Relaxed point defects in InScSi2Se6 (R3)

Each is one defect in a periodic cell, named by the atoms that it adds and removes. Nearby atoms may have rearranged, and its site needn't be the most stable one. Unless it was free, the lattice is the bulk crystal's, which may come from another functional.

One interstitial In atom (In6Sc5Se30Si10, charge -1), relaxed in r2SCAN+rVV10:
51
Lattice="0 -7.5063 -6.7493 9.751 -5.6297 0 -3.2503 -9.3829 6.7493" pbc="T T T"
Sc 6.492 -11.247 -6.744
Si 0.028 -7.511 -5.712
Se 2.089 -11.284 -5.057
Se 8.641 -11.289 -5.059
Se 5.344 -9.518 -5.06
Se 2.212 -7.465 -5.087
Se 8.835 -15.069 -4.964
Se 5.42 -13.009 -4.874
In 6.495 -7.51 -2.486
Se 7.928 -9.785 -2.041
Se 3.806 -7.67 -2
Se 7.516 -16.888 -1.817
Se 7.556 -13.289 -1.78
Se 1.076 -13.156 -1.814
Se 4.314 -11.202 -1.806
Se 1.09 -9.429 -1.798
Se 1.059 -5.533 -1.752
Se 4.347 -15.035 -1.666
Si -0.057 -11.287 -1.171
Si 6.518 -11.341 -1.209
Si 3.243 -5.65 -1.163
Si 3.244 -16.849 -0.784
In 6.502 -18.797 -0.078
In 3.249 -13.093 -0.051
In 0.006 -7.508 -0.058
Sc -0.007 -3.731 -0.053
Sc 0.04 -14.967 -0.002
Sc 6.496 -15.047 -0.008
Sc 3.208 -9.407 -0.033
In 6.477 -7.512 0.359
Si -0.042 -11.262 1.099
Si 6.501 -11.256 1.061
Si 3.279 -5.641 1.109
Si 3.247 -16.848 1.556
Se 5.6 -16.875 1.698
Se 2.07 -14.824 1.729
Se -1.102 -13.176 1.735
Se 5.455 -13.172 1.678
Se 2.152 -11.194 1.716
Se -1.109 -9.344 1.733
Se 2.202 -7.557 1.723
Se -1.061 -5.573 1.689
Se 5.249 -9.506 1.817
Se 4.496 -14.503 4.764
Se 1.162 -13.187 4.938
Se -2.192 -11.287 4.905
Se -1.998 -7.457 4.948
Se 4.24 -11.207 5.104
Se 1.115 -9.336 5.096
Si 6.575 -14.95 5.521
In -0.008 -11.283 6.678

One interstitial In atom (In6Sc5Se30Si10, charge -3), loosely relaxed in r2SCAN+rVV10:
51
Lattice="0 -7.5063 -6.7493 9.751 -5.6297 0 -3.2503 -9.3829 6.7493" pbc="T T T"
Si 0.133 -7.392 -5.606
Se 2.426 -7.485 -5.416
Se 8.726 -11.119 -5.081
Se 5.413 -9.41 -5.067
Se 5.378 -12.923 -4.994
Se 2.145 -11.153 -5
Se -0.678 -8.935 -4.277
Se 1.906 -6.244 -2.753
Se 7.72 -9.627 -1.919
Se 4.385 -15.018 -1.761
Se 1.141 -13.113 -1.825
Se 7.606 -16.754 -1.704
Se 7.262 -13.257 -1.708
Se 4.274 -11.174 -1.605
Se 1.249 -9.387 -1.602
Se 4.687 -7.7 -1.49
Si 3.477 -5.788 -1.258
Si 3.222 -16.884 -1.186
Si 0.069 -11.226 -1.112
In 0.403 -5.18 -1.066
Si 6.482 -11.262 -1.001
Sc 0.064 -14.957 -0.219
In 6.528 -18.703 -0.095
Sc 3.307 -20.644 -0.007
Sc 6.452 -15.003 0.047
In 3.328 -13.114 0.035
Sc 3.273 -9.33 0.185
In -0.131 -7.588 0.198
In 6.591 -7.564 0.464
Sc -0.542 -3.141 0.477
Si 3.175 -5.554 1.034
Si 3.211 -16.885 1.079
Si 0.002 -11.297 1.136
Si 6.473 -11.176 1.293
Se -1.057 -13.235 1.627
Se 5.388 -16.84 1.738
Se 2.112 -14.975 1.691
Se 5.477 -13.195 1.82
Se 2.159 -11.252 1.821
Se -1.217 -9.498 1.85
Se 2.283 -7.466 1.858
Se 5.132 -9.512 2.047
Se -1.202 -5.282 2.079
Se 1.072 -9.385 4.845
Se 1.26 -13.175 4.94
Se -2.11 -7.496 4.922
Se 4.322 -14.902 5.005
Se -2.368 -11.397 5.018
Se 4.33 -11.282 4.989
Si 6.481 -14.999 5.612
In -0.053 -11.411 6.536

One interstitial In atom (In6Sc5Se30Si10, charge +2, atomic moments summing to 0.7 μB), relaxed in r2SCAN+rVV10:
51
Lattice="0 -7.5063 -6.7493 9.751 -5.6297 0 -3.2503 -9.3829 6.7493" pbc="T T T"
Si -0.045 -7.504 -5.697
Se 5.471 -9.454 -5.197
Se 2.198 -7.442 -5.199
Se 2.086 -11.274 -5.139
Se 8.769 -15.079 -4.996
Se 5.481 -13.051 -5.005
Se 8.598 -11.263 -5.038
In 3.268 -9.386 -3.455
Se 7.562 -16.839 -1.769
Se 4.4 -14.966 -1.76
Se 1.128 -13.129 -1.806
Se 7.574 -9.352 -1.805
Se 1.021 -5.638 -1.78
Se 7.597 -13.159 -1.743
Se 4.295 -11.27 -1.621
Se 1.099 -9.328 -1.637
Se 4.347 -7.546 -1.634
Si 3.276 -16.874 -1.202
Si 3.198 -5.613 -1.153
Si -0.009 -11.286 -1.123
Si 6.541 -11.253 -1.105
Sc 0.019 -14.944 -0.141
Sc -0.046 -3.752 -0.127
In 6.5 -18.768 -0.045
Sc 6.517 -15.011 -0.007
In 3.233 -13.231 0.121
In 6.585 -7.524 0.107
In -0.062 -7.437 0.136
Sc 3.235 -9.394 0.187
Si 3.274 -16.851 1.067
Si -0.01 -11.272 1.147
Si 3.307 -5.657 1.115
Si 6.497 -11.25 1.169
Se 5.444 -16.865 1.725
Se -1.069 -13.218 1.706
Se 2.048 -15.07 1.77
Se 5.469 -13.194 1.784
Se 2.179 -11.27 1.806
Se -1.148 -9.396 1.791
Se 5.388 -9.363 1.829
Se 2.186 -7.51 1.815
Se -1.052 -5.509 1.776
Se 4.287 -15.046 4.936
Se 1.145 -13.198 4.871
Se -2.232 -11.313 4.859
Se 4.332 -11.291 4.925
Se 1.09 -9.281 4.871
Se -2.134 -7.495 4.916
Si 6.494 -15.013 5.529
In 0.008 -11.244 6.392
Sc 3.3 -13.186 6.608

One interstitial In atom (In6Sc5Se30Si10, charge -2, atomic moments summing to 0.7 μB), loosely relaxed in r2SCAN+rVV10:
51
Lattice="0 -7.5063 -6.7493 9.751 -5.6297 0 -3.2503 -9.3829 6.7493" pbc="T T T"
Sc 6.606 -11.294 -6.722
Si 0.169 -7.444 -5.605
Se 2.457 -7.525 -5.398
Se 2.06 -11.198 -5.096
Se 8.776 -11.162 -5.072
Se 5.44 -9.433 -5.067
Se 5.362 -12.945 -4.963
Se -0.693 -9.009 -4.316
Se 1.96 -6.092 -2.811
Se 7.682 -9.578 -1.963
Se 1.12 -13.054 -1.829
Se 7.596 -16.719 -1.724
Se 4.407 -14.991 -1.748
Se 7.411 -13.167 -1.616
Se 4.245 -11.189 -1.642
Se 1.18 -9.245 -1.547
Se 4.673 -7.714 -1.508
Si 3.511 -5.782 -1.255
Si 3.277 -16.889 -1.176
In 0.239 -5.293 -1.233
Si 0.055 -11.149 -1.13
Si 6.441 -11.216 -1.007
Sc 0.083 -14.973 -0.238
In 6.551 -18.711 -0.114
In 3.291 -13.121 0.038
Sc 6.464 -14.98 0.058
Sc 3.258 -9.346 0.154
Sc -0.602 -3.165 0.402
In 6.538 -7.603 0.52
In -0.104 -7.473 0.471
Si 3.18 -5.564 1.028
Si 3.228 -16.893 1.087
Si 0.001 -11.265 1.116
Si 6.396 -11.165 1.292
Se -1.052 -13.211 1.576
Se 5.411 -16.845 1.729
Se 2.106 -14.988 1.692
Se 5.434 -13.189 1.816
Se 2.151 -11.248 1.808
Se -1.222 -9.484 1.896
Se 2.287 -7.469 1.895
Se 5.071 -9.507 2.083
Se -1.265 -5.322 2.083
Se 1.13 -9.379 4.842
Se -2.088 -7.551 4.911
Se 4.339 -14.968 5.04
Se 1.333 -13.188 4.964
Se -2.328 -11.435 4.989
Se 4.367 -11.305 5
Si 6.503 -15.05 5.615
In -0.017 -11.419 6.52

One interstitial Si atom (In5Sc5Se30Si11, charge +4), relaxed in r2SCAN+rVV10:
51
Lattice="0 -7.5063 -6.7493 9.751 -5.6297 0 -3.2503 -9.3829 6.7493" pbc="T T T"
Si -0.029 -7.558 -5.687
Se 5.402 -9.421 -5.228
Se 8.63 -15.107 -5.101
Se 2.181 -7.611 -5.081
Se 8.622 -11.298 -5.011
Se 5.384 -12.986 -4.762
Se 2.174 -11.335 -4.67
Si 4.361 -11.06 -3.999
Se 7.712 -9.462 -2.009
Se 7.603 -13.264 -1.844
Se 1.133 -9.391 -1.76
Se 7.549 -16.862 -1.738
Se 1.093 -13.189 -1.681
Se 4.393 -11.157 -1.718
Se 4.299 -7.508 -1.708
Se 1.083 -5.619 -1.721
Se 4.347 -14.98 -1.62
Si 6.673 -11.328 -1.191
Si 3.24 -16.903 -1.057
Si -0.006 -11.272 -1.095
Si 3.246 -5.596 -1.049
In 6.632 -7.708 -0.282
Sc -0.088 -3.74 -0.177
In 6.556 -18.769 0.009
Sc -0.062 -15.002 0.013
Sc 6.538 -15.022 0.025
In -0.042 -7.556 -0.014
Sc 3.148 -9.289 0.056
In 3.103 -13.29 0.224
Si 6.515 -11.209 1.083
Si 3.349 -16.702 1.235
Si 0.006 -11.254 1.176
Si 3.176 -5.767 1.225
Se 5.402 -9.292 1.643
Se 5.457 -13.121 1.727
Se -1.013 -5.556 1.655
Se 5.497 -16.841 1.841
Se -1.05 -13.194 1.803
Se 2.233 -11.21 1.763
Se -1.127 -9.363 1.801
Se 2.114 -7.619 1.874
Se 2.001 -15.048 1.951
Se -2.273 -11.305 4.842
Se 4.267 -14.995 4.915
Se -2.116 -7.484 4.945
Se 4.352 -11.253 5.005
Se 1.092 -9.234 4.954
Se 1.116 -13.104 5.071
Si 6.483 -14.984 5.54
In -0.125 -11.082 6.405
Sc 3.385 -13.162 6.626

One interstitial Si atom (In5Sc5Se30Si11, charge -2), relaxed in r2SCAN+rVV10:
51
Lattice="0 -7.5063 -6.7493 9.751 -5.6297 0 -3.2503 -9.3829 6.7493" pbc="T T T"
In 3.291 -9.568 -6.634
Si -0.019 -7.441 -5.961
Se 8.729 -14.972 -5.185
Se 2.144 -7.515 -5.206
Se 5.428 -13.093 -5.014
Se 8.637 -11.278 -5.017
Se 5.508 -9.387 -4.959
Se 2.11 -11.351 -4.892
Se 7.393 -13.042 -2.084
Se 1.276 -9.483 -1.844
Se 7.629 -9.327 -1.751
Se 4.305 -7.576 -1.755
Se 7.627 -16.641 -1.663
Se 4.542 -14.953 -1.703
Se -2.347 -14.395 -1.742
Se 1.048 -13.148 -1.721
Se 4.272 -11.167 -1.683
Se 0.992 -5.816 -1.708
Si 6.49 -11.226 -1.165
Si 3.382 -16.823 -1.115
Si 3.19 -5.703 -1.098
Si 0.045 -11.194 -1.035
Sc -0.164 -15.215 -0.39
In -0.17 -7.723 -0.058
Sc 3.25 -20.616 0.003
Sc 6.767 -14.75 0.001
In 3.251 -13.171 -0.026
Sc 3.202 -9.371 0.037
In 6.475 -7.503 -0.008
Sc -0.02 -3.893 0.048
In 6.466 -18.561 0.26
Si 3.263 -16.81 1.14
Si 6.529 -11.204 1.119
Si 3.217 -5.714 1.168
Si 0.054 -11.345 1.266
Se 1.978 -15.006 1.628
Se -0.981 -13.318 1.701
Se 5.455 -16.639 1.82
Se 5.464 -13.12 1.761
Se 2.259 -11.281 1.811
Se 5.357 -9.345 1.757
Se 2.168 -7.609 1.812
Se -1.09 -5.519 1.85
Se -1.134 -9.554 2.196
Si -1.536 -9.814 4.52
Se 4.097 -14.891 4.91
Se 1.221 -9.425 4.934
Se -1.958 -11.984 4.987
Se 1.163 -13.213 5.054
Se 4.358 -11.264 5.084
Si 6.31 -14.548 5.255

One interstitial Si atom (In5Sc5Se30Si11, charge -4), loosely relaxed in r2SCAN+rVV10:
51
Lattice="0 -7.5063 -6.7493 9.751 -5.6297 0 -3.2503 -9.3829 6.7493" pbc="T T T"
Si 0.028 -7.546 -5.597
Se 2.293 -11.101 -5.181
Se 8.698 -15.095 -5.012
Se 5.501 -13.081 -5.035
Se 8.678 -11.26 -5
Se 5.505 -9.507 -5.038
Se 2.18 -7.614 -4.919
Si 1.201 -12.118 -2.965
Se 7.255 -13.175 -1.907
Se 1.247 -5.376 -1.941
Se 4.41 -15.127 -1.835
Se 4.391 -7.543 -1.776
Se 7.503 -16.731 -1.69
Se 4.107 -11.171 -1.724
Se 7.618 -9.427 -1.739
Se 1 -8.82 -1.596
Si 0.043 -10.884 -1.397
Se 1.275 -13.689 -1.299
Si 3.35 -5.583 -1.249
Si 3.261 -16.924 -1.134
Si 6.363 -11.26 -1.061
Sc 6.432 -14.939 -0.055
Sc 3.318 -20.642 -0.008
In 6.579 -18.727 -0.02
Sc 3.163 -9.252 -0.023
In 6.524 -7.565 0.023
In -0.337 -7.116 0.111
Sc -0.06 -4.067 0.087
Sc -0.048 -15.202 0.187
In 3.352 -13.077 0.198
Si 0.023 -11.158 0.897
Si 3.328 -5.592 1.029
Si 3.26 -16.952 1.137
Si 6.729 -11.198 1.191
Se 5.457 -16.831 1.727
Se -0.992 -13.086 1.667
Se 2.14 -11.058 1.742
Se -1.199 -9.372 1.683
Se 5.323 -9.373 1.695
Se 2.227 -7.404 1.735
Se 5.534 -13.094 1.772
Se 2.091 -15.174 1.889
Se -0.734 -5.269 2.501
Se 1.402 -13.205 4.827
Se -2.345 -11.392 4.941
Se 4.346 -15.003 5.034
Se 4.376 -11.33 5
Se 1.042 -9.452 4.985
Se -2.05 -7.568 5.023
Si 6.536 -15.066 5.636
In 0.023 -11.416 6.398

One interstitial Si atom (In5Sc5Se30Si11, charge +3, atomic moments summing to 0.6 μB), loosely relaxed in r2SCAN+rVV10:
51
Lattice="0 -7.5063 -6.7493 9.751 -5.6297 0 -3.2503 -9.3829 6.7493" pbc="T T T"
Si -0.033 -7.524 -5.559
Se 5.486 -13.134 -4.991
Se 8.622 -11.253 -4.953
Se 2.178 -11.237 -5.019
Se 5.384 -9.426 -5.025
Se 2.223 -7.537 -5.013
Se 8.742 -15.097 -4.918
Si 3.265 -9.395 -3.369
Se 7.567 -16.849 -1.797
Se 1.128 -13.211 -1.799
Se 7.585 -13.15 -1.793
Se 4.286 -11.164 -1.785
Se 1.187 -9.387 -1.813
Se 7.629 -9.307 -1.799
Se 4.275 -7.583 -1.768
Se 1.005 -5.584 -1.756
Se 4.365 -14.999 -1.731
Si 0.016 -11.324 -1.203
Si 6.546 -11.211 -1.19
Si 3.188 -5.611 -1.161
Si 3.243 -16.9 -1.11
In 6.5 -18.762 -0.014
Sc 0.012 -14.977 -0.044
Sc 6.515 -15.021 -0.036
Sc 6.547 -3.808 -0.02
Sc -0.03 -3.713 -0.039
In 3.191 -13.261 0.114
Sc 3.222 -9.373 0.134
In 6.624 -7.551 0.107
In -0.085 -7.38 0.083
Si 0.023 -11.247 1.077
Si 6.455 -11.234 1.093
Si 3.315 -5.675 1.128
Si 3.258 -16.845 1.171
Se -1.051 -13.166 1.711
Se 5.448 -13.177 1.723
Se -1.113 -9.365 1.716
Se 5.455 -16.85 1.759
Se 2.054 -15.036 1.838
Se 2.204 -11.258 1.756
Se 5.356 -9.354 1.782
Se 2.143 -7.518 1.777
Se -1.1 -5.511 1.754
Se 1.174 -13.192 4.93
Se -2.214 -11.3 4.938
Se 1.064 -9.309 4.949
Se 4.305 -15.032 5.041
Se 4.305 -11.308 5.007
Se -2.123 -7.512 4.992
Si 6.52 -15.016 5.654
In 0.016 -11.267 6.479

One interstitial Si atom (In5Sc5Se30Si11, charge +1, atomic moments summing to 0.7 μB), loosely relaxed in r2SCAN+rVV10:
51
Lattice="0 -7.5063 -6.7493 9.751 -5.6297 0 -3.2503 -9.3829 6.7493" pbc="T T T"
Si -0.025 -7.513 -5.632
Se 2.094 -11.28 -5.064
Se 5.44 -9.435 -5.068
Se 2.209 -7.456 -5.062
Se 8.757 -15.081 -4.977
Se 8.61 -11.261 -4.991
Se 5.46 -13.024 -4.945
Si 3.228 -9.386 -3.361
Se 7.553 -16.86 -1.772
Se 1.125 -13.176 -1.777
Se 7.587 -13.171 -1.764
Se 7.647 -9.374 -1.81
Se 1.042 -5.617 -1.772
Se 4.386 -14.989 -1.744
Se 4.292 -11.223 -1.704
Se 1.138 -9.377 -1.741
Se 4.316 -7.601 -1.691
Si -0.005 -11.307 -1.161
Si 3.257 -16.889 -1.143
Si 6.544 -11.234 -1.149
Si 3.221 -5.639 -1.145
Sc 0.004 -14.978 -0.062
Sc -0.024 -3.736 -0.08
In 6.491 -18.774 -0.007
Sc 6.516 -15.02 -0.016
In 3.227 -13.219 0.1
Sc 3.21 -9.4 0.142
In 6.569 -7.505 0.081
In -0.05 -7.416 0.077
Si 3.259 -16.855 1.129
Si 0.013 -11.266 1.117
Si 6.473 -11.233 1.127
Si 3.305 -5.656 1.132
Se -1.071 -13.185 1.724
Se 5.468 -13.184 1.749
Se -1.122 -9.379 1.742
Se 5.444 -16.842 1.752
Se 2.071 -15.036 1.8
Se 2.189 -11.266 1.8
Se 5.334 -9.381 1.799
Se 2.163 -7.518 1.795
Se -1.078 -5.529 1.758
Se 1.152 -13.188 4.929
Se -2.196 -11.284 4.926
Se 1.07 -9.325 4.946
Se 4.323 -14.984 4.984
Se 4.315 -11.3 4.984
Se -2.1 -7.481 4.965
Si 6.515 -14.99 5.592
In 0.007 -11.271 6.546
Sc 3.276 -13.183 6.7

One interstitial Si atom (In5Sc5Se30Si11, charge -1, atomic moments summing to 0.6 μB), relaxed in r2SCAN+rVV10:
51
Lattice="0 -7.5063 -6.7493 9.751 -5.6297 0 -3.2503 -9.3829 6.7493" pbc="T T T"
Si -0.012 -7.447 -6
Se 2.146 -7.511 -5.251
Se 8.742 -14.982 -5.209
Se 5.457 -13.091 -4.986
Se 8.632 -11.315 -5.011
Se 5.464 -9.405 -4.963
Se 2.107 -11.316 -4.916
Se 1.062 -13.129 -1.757
Se 7.502 -13.104 -1.842
Se 7.631 -9.365 -1.766
Se 7.608 -16.65 -1.658
Se 4.488 -14.964 -1.704
Se -2.357 -14.377 -1.744
Se 4.278 -11.214 -1.686
Se 1.228 -9.426 -1.742
Se 4.32 -7.595 -1.733
Se 1.057 -5.776 -1.741
Si 3.353 -16.848 -1.105
Si 6.486 -11.228 -1.117
Si 3.244 -5.693 -1.091
Si 0.028 -11.216 -1.042
Sc -0.168 -15.182 -0.407
Sc 3.256 -20.619 0.013
Sc 6.587 -14.869 0.03
In 3.218 -13.177 0.013
In -0.022 -7.568 0
In 6.489 -7.505 -0.009
Sc 0.011 -3.846 -0.014
Sc 3.253 -9.401 0.07
In 3.291 -2.044 0.058
In 6.445 -18.589 0.275
Si 3.215 -16.832 1.149
Si 0.047 -11.37 1.243
Si 6.527 -11.216 1.157
Si 3.251 -5.671 1.18
Se 1.946 -15.015 1.634
Se -0.994 -13.324 1.708
Se 5.451 -13.129 1.785
Se 2.24 -11.278 1.831
Se 5.393 -9.345 1.806
Se 2.209 -7.587 1.818
Se -1.047 -5.567 1.798
Se 5.401 -16.683 1.851
Se -1.155 -9.515 2.03
Si -1.544 -9.745 4.424
Se 4.082 -14.898 4.903
Se -1.951 -11.928 4.914
Se 1.201 -9.42 4.916
Se 1.183 -13.211 5.036
Se 4.354 -11.268 5.091
Si 6.292 -14.539 5.215

One interstitial Si atom (In5Sc5Se30Si11, charge -3, atomic moments summing to 0.7 μB), loosely relaxed in r2SCAN+rVV10:
51
Lattice="0 -7.5063 -6.7493 9.751 -5.6297 0 -3.2503 -9.3829 6.7493" pbc="T T T"
In 3.289 -9.542 -6.633
Si 0.002 -7.421 -5.91
Se 8.725 -14.964 -5.184
Se 8.574 -11.267 -5.061
Se 2.114 -7.419 -5.09
Se 5.407 -13.069 -5.044
Se 2.053 -11.404 -4.901
Se 5.604 -9.376 -4.899
Se 7.407 -13.02 -2.096
Se 1.278 -9.491 -1.847
Se 7.61 -9.321 -1.75
Se 4.296 -7.618 -1.75
Se 7.628 -16.632 -1.668
Se 4.571 -14.923 -1.691
Se -2.338 -14.415 -1.728
Se 1.021 -13.151 -1.681
Se 4.255 -11.185 -1.675
Se 0.969 -5.851 -1.719
Si 6.477 -11.224 -1.174
Si 3.401 -16.788 -1.112
Si 3.18 -5.724 -1.135
Si 0.039 -11.182 -1.02
Sc -0.16 -15.242 -0.347
In -0.166 -7.727 -0.051
Sc 6.806 -14.726 0.007
In 3.241 -13.187 -0.007
Sc 3.202 -9.38 0.039
In 6.482 -7.478 -0.024
Sc -0.015 -3.898 0.023
In 6.452 -18.566 0.242
Si 3.306 -16.825 1.147
Si 6.535 -11.213 1.112
Si 3.194 -5.716 1.13
Si 0.037 -11.336 1.283
Se 2.017 -15.025 1.651
Se -0.988 -13.314 1.703
Se 5.364 -9.354 1.741
Se 5.505 -16.624 1.809
Se 5.462 -13.117 1.761
Se 2.245 -11.278 1.818
Se 2.167 -7.619 1.793
Se -1.092 -5.519 1.848
Se -1.129 -9.556 2.244
Si -1.527 -9.882 4.559
Se 4.137 -14.859 4.916
Se 1.162 -13.315 4.94
Se -2.02 -12.047 4.917
Se 1.276 -9.328 4.902
Se 4.343 -11.238 5.051
Si 6.35 -14.573 5.301
Sc 3.176 -13.067 6.709

One interstitial Se atom (In5Sc5Se31Si10, charge +2), loosely relaxed in r2SCAN+rVV10:
51
Lattice="0 -7.5063 -6.7493 9.751 -5.6297 0 -3.2503 -9.3829 6.7493" pbc="T T T"
Si -0.044 -7.516 -5.565
Se 5.465 -13.081 -4.963
Se 8.621 -11.239 -4.959
Se 3.266 -9.377 -4.965
Se 8.71 -15.074 -4.922
Se 1.862 -11.6 -4.756
Se 5.817 -9.452 -4.787
Se 2.087 -7.084 -4.751
Se 7.539 -16.848 -1.762
Se 4.397 -14.988 -1.77
Se 7.586 -13.158 -1.772
Se 4.306 -11.236 -1.764
Se 1.13 -9.362 -1.763
Se 1.065 -13.155 -1.722
Se 7.627 -9.377 -1.71
Se 4.323 -7.557 -1.743
Se 1.038 -5.55 -1.705
Si 3.311 -16.881 -1.131
Si 6.492 -11.274 -1.111
Si -0.018 -11.233 -1.132
Si 3.224 -5.672 -1.103
In 6.526 -18.741 -0.018
Sc 6.522 -14.978 -0.021
Sc 0.017 -14.921 0.01
In 3.262 -13.129 0.013
Sc 3.258 -9.413 -0.017
In -0.017 -7.518 0.009
In 6.487 -7.551 0.058
Sc -0.086 -3.805 0.061
Si 3.311 -16.805 1.139
Si 0.008 -11.211 1.135
Si 6.453 -11.275 1.16
Si 3.282 -5.71 1.168
Se 5.496 -16.822 1.746
Se 2.197 -7.618 1.743
Se 2.099 -15.013 1.797
Se 5.406 -13.207 1.774
Se -1.061 -13.137 1.764
Se 2.201 -11.219 1.756
Se -1.15 -9.358 1.786
Se 5.341 -9.383 1.798
Se -1.098 -5.637 1.786
Se 1.267 -13.286 4.89
Se -2.373 -11.357 4.913
Se 1.117 -9.167 4.905
Se 4.313 -15.008 5.036
Se 4.319 -11.312 4.991
Se -2.097 -7.519 5.003
Si 6.505 -14.993 5.66
In 0.008 -11.273 5.859
Sc 3.322 -13.177 6.747

One interstitial Se atom (In5Sc5Se31Si10, charge +4), relaxed in r2SCAN+rVV10:
51
Lattice="0 -7.5063 -6.7493 9.751 -5.6297 0 -3.2503 -9.3829 6.7493" pbc="T T T"
Si -0.058 -7.509 -5.55
Se 2.17 -11.27 -5.063
Se 5.384 -9.426 -5.073
Se 5.495 -13.115 -4.96
Se 2.2 -7.487 -5.039
Se 8.791 -15.103 -4.862
Se 8.591 -11.247 -4.935
Se 3.216 -9.376 -3.316
Se 7.56 -16.85 -1.771
Se 1.152 -13.191 -1.802
Se 7.602 -9.292 -1.755
Se 4.376 -14.99 -1.695
Se 7.599 -13.147 -1.735
Se 4.289 -11.205 -1.694
Se 1.156 -9.373 -1.706
Se 4.265 -7.58 -1.705
Se 0.978 -5.608 -1.727
Si -0.005 -11.353 -1.172
Si 3.158 -5.586 -1.154
Si 3.244 -16.904 -1.117
Si 6.566 -11.21 -1.139
Sc 0.021 -14.948 -0.082
In 6.483 -18.765 0.017
Sc 6.522 -15.027 0.009
Sc -0.037 -3.704 -0.037
In 3.189 -13.296 0.179
Sc 3.226 -9.394 0.217
In 6.677 -7.55 0.214
In -0.108 -7.34 0.194
Si 0.026 -11.255 1.117
Si 3.335 -5.703 1.145
Si 3.254 -16.838 1.168
Si 6.449 -11.235 1.155
Se -1.057 -13.18 1.724
Se 5.442 -16.848 1.781
Se 5.451 -13.184 1.775
Se 2.202 -11.279 1.805
Se -1.111 -9.372 1.764
Se 5.366 -9.344 1.84
Se 2.148 -7.52 1.826
Se -1.106 -5.471 1.817
Se 2.023 -15.056 1.855
Se 1.165 -13.199 4.916
Se -2.216 -11.299 4.944
Se 1.069 -9.296 4.936
Se 4.309 -11.312 5.002
Se -2.145 -7.502 5.001
Se 4.291 -15.07 5.068
Si 6.515 -15.017 5.659
In 0.022 -11.253 6.458
Sc 3.295 -13.195 6.709

One interstitial Se atom (In5Sc5Se31Si10, charge -2), loosely relaxed in r2SCAN+rVV10:
51
Lattice="0 -7.5063 -6.7493 9.751 -5.6297 0 -3.2503 -9.3829 6.7493" pbc="T T T"
Sc 6.358 -10.988 -6.465
Se 4.398 -9.373 -5.845
Si 0.12 -7.477 -5.574
Se 8.681 -11.28 -4.964
Se 8.771 -14.988 -4.861
Se 5.433 -13.039 -4.856
Se 2.208 -7.245 -4.874
Se 2.012 -11.363 -4.787
Se 6.594 -9.397 -4.186
Se 7.609 -16.834 -1.736
Se 4.422 -14.997 -1.705
Se 1.097 -13.139 -1.689
Se 7.656 -13.054 -1.721
Se 4.361 -11.223 -1.659
Se 1.198 -9.322 -1.727
Se 4.37 -7.551 -1.646
Se 1.088 -5.504 -1.648
Se 7.716 -9.329 -1.374
Si 3.253 -16.902 -1.087
Si 0.05 -11.203 -1.124
Si 3.312 -5.597 -1.103
Si 6.53 -11.228 -0.971
Sc 6.564 -14.939 -0.052
Sc -0.006 -15.05 0.045
Sc 3.311 -9.365 0.042
In 6.483 -18.716 0.117
In 3.274 -13.189 0.065
In 0.079 -7.442 0.058
In 6.533 -7.407 0.215
Sc 0.09 -3.732 0.245
Si 0.034 -11.203 1.136
Si 3.161 -17.031 1.193
Si 3.265 -5.54 1.181
Si 6.505 -11.268 1.285
Se 5.528 -16.633 1.593
Se 2.279 -7.533 1.726
Se 2.114 -15.059 1.756
Se 5.45 -13.212 1.824
Se -1.01 -13.125 1.754
Se 2.227 -11.209 1.77
Se -1.074 -9.31 1.764
Se 5.358 -9.379 1.89
Se -1.049 -5.606 1.89
Se 1.295 -13.335 4.702
Se 1.187 -9.027 4.709
Se -2.572 -11.315 4.761
Se 4.331 -11.303 5.049
Se -2.133 -7.486 5.033
Se 4.216 -14.878 5.204
In -0.111 -11.222 5.51
Si 6.432 -14.969 5.668

One interstitial Se atom (In5Sc5Se31Si10, charge -4), loosely relaxed in r2SCAN+rVV10:
51
Lattice="0 -7.5063 -6.7493 9.751 -5.6297 0 -3.2503 -9.3829 6.7493" pbc="T T T"
Si -0.004 -7.564 -5.649
Se 8.664 -15.084 -5.068
Se 5.524 -13.109 -5.113
Se 8.666 -11.271 -5.053
Se 5.481 -9.534 -5.107
Se 2.166 -7.622 -4.987
Se 1.674 -10.511 -2.469
Se 7.454 -13.195 -1.9
Se 4.282 -7.612 -1.884
Se 1.11 -5.412 -1.888
Se 4.532 -15.158 -1.825
Se 4.509 -11.074 -1.849
Se 7.753 -9.376 -1.83
Se 7.592 -16.823 -1.709
Se 0.74 -13.538 -1.72
Si 3.246 -5.685 -1.265
Si 3.329 -16.937 -1.179
Si 0.08 -11.388 -1.193
Si 6.615 -11.27 -1.187
Se 0.623 -8.546 -0.883
In 3.19 -13.102 -0.166
Sc 2.98 -9.448 -0.236
Sc 6.572 -14.907 -0.067
In 6.454 -7.611 -0.102
Sc 0.048 -3.8 -0.117
In 6.587 -18.753 -0.03
Sc -0.053 -15.167 0.076
Si 3.346 -5.702 1.004
Si 3.248 -16.947 1.081
Si 0.073 -11.23 1.092
Si 6.508 -11.223 1.079
In -0.055 -7.447 1.231
Se 2.216 -3.792 1.464
Se 5.273 -9.393 1.611
Se 5.44 -16.86 1.685
Se -1.008 -13.211 1.708
Se 5.571 -13.153 1.742
Se 2.066 -15.161 1.755
Se 2.161 -11.032 1.865
Se -1.348 -9.664 2.016
Se 2.506 -7.538 1.997
Se -1.128 -5.231 1.987
Se 4.309 -15.056 4.935
Se 1.255 -13.225 4.888
Se 4.391 -11.362 4.945
Se -2.174 -11.314 4.96
Se 1.107 -9.407 4.985
Se -2.108 -7.578 4.977
Si 6.481 -15.059 5.587
Sc 3.318 -13.181 6.649
In 0.085 -11.336 6.572
